Relaxed structures: RaPdCl6

In RaPdCl6, every Cl atom was replaced by F, Br or I. Each began in the structure of RaPdCl6, and the atoms and the lattice relaxed within its symmetry.

RaPdCl6 (R-3m), relaxed in optB86b-vdW (VASP):
{"group": "R-3m", "cell": {"a": 9.35, "c": 8.122}, "sites": [["Cl", "18h", 0.1003, 0.5502, 0.3367], ["Pd", "3b", 0, 0, 0.5], ["Ra", "3a", 0, 0, 0]]}

RaPdCl6 (R-3m), relaxed in LAK (VASP):
{"group": "R-3m", "cell": {"a": 9.449, "c": 8.307}, "sites": [["Cl", "18h", 0.1013, 0.5506, 0.3354], ["Pd", "3b", 0, 0, 0.5], ["Ra", "3a", 0, 0, 0]]}

RaPdF6 (R-3m), relaxed in PBEsol (our DFT code):
{"group": "R-3m", "cell": {"a": 7.578, "c": 7.278}, "sites": [["F", "18h", 0.1024, 0.5512, 0.3277], ["Pd", "3b", 0, 0, 0.5], ["Ra", "3a", 0, 0, 0]]}

RaPdBr6 (R-3m), relaxed in PBEsol (our DFT code):
{"group": "R-3m", "cell": {"a": 10.008, "c": 8.237}, "sites": [["Br", "18h", 0.0999, 0.5499, 0.3421], ["Pd", "3b", 0, 0, 0.5], ["Ra", "3a", 0, 0, 0]]}

RaPdI6 (R-3m), relaxed in PBEsol (our DFT code):
{"group": "R-3m", "cell": {"a": 10.92, "c": 8.615}, "sites": [["I", "18h", 0.0971, 0.5486, 0.3438], ["Pd", "3b", 0, 0, 0.5], ["Ra", "3a", 0, 0, 0]]}

RaPdI6 (R-3m), relaxed in optB86b-vdW (VASP):
{"group": "R-3m", "cell": {"a": 10.935, "c": 8.776}, "sites": [["I", "18h", 0.0959, 0.548, 0.343], ["Pd", "3b", 0, 0, 0.5], ["Ra", "3a", 0, 0, 0]]}

RaPdI6 (R-3m), relaxed in LAK (VASP):
{"group": "R-3m", "cell": {"a": 11.404, "c": 8.991}, "sites": [["I", "18h", 0.1029, 0.5514, 0.3438], ["Pd", "3b", 0, 0, 0.5], ["Ra", "3a", 0, 0, 0]]}

RaPdBr6 (R-3m), held on the lattice of RaPdCl6, relaxed in r2SCAN (our DFT code):
{"group": "R-3m", "cell": {"a": 9.499, "c": 8.181}, "sites": [["Br", "18h", 0.0907, 0.5453, 0.3402], ["Pd", "3b", 0, 0, 0.5], ["Ra", "3a", 0, 0, 0]]}

RaPdBr6 (R-3m), held on the lattice of RaPdCl6, relaxed in PBEsol (our DFT code):
{"group": "R-3m", "cell": {"a": 9.375, "c": 8.019}, "sites": [["Br", "18h", 0.0882, 0.5441, 0.3425], ["Pd", "3b", 0, 0, 0.5], ["Ra", "3a", 0, 0, 0]]}
